Relaxed crystal structures

Ag3ScCl6 (R-3), relaxed in HSE06:
{"group": "R-3", "cell": {"a": 6.89, "c": 17.744}, "sites": [["Ag", "3a", 0, 0, 0], ["Ag", "6c", 0, 0, 0.2816], ["Sc", "3b", 0, 0, 0.5], ["Cl", "18f", 0.0207, 0.3046, 0.5821]]}

Na3ScBr6 (P21/c), relaxed in HSE06:
{"group": "P2_1/n", "cell": {"a": 7.115, "b": 7.599, "c": 10.632, "beta": 89.84}, "sites": [["Sc", "2a", 0, 0, 0], ["Na", "2d", 0, 0, 0.5], ["Na", "4e", 0.9655, 0.5877, 0.2539], ["Br", "4e", 0.1379, 0.9477, 0.2306], ["Br", "4e", 0.6972, 0.8221, 0.066], ["Br", "4e", 0.8343, 0.2961, 0.0746]]}

Li3ScBr6 (C2), relaxed in HSE06:
{"group": "C2", "cell": {"a": 6.781, "b": 11.734, "c": 6.857, "beta": 105.52}, "sites": [["Li", "2a", 0, 0, 0], ["Li", "2a", 0, 0.3474, 0], ["Li", "2b", 0, 0.5487, 0.5], ["Sc", "2a", 0, 0.6768, 0], ["Br", "4c", 0.2139, 0.5136, 0.2381], ["Br", "4c", 0.227, 0.8364, 0.2207], ["Br", "4c", 0.2601, 0.6678, 0.772]]}
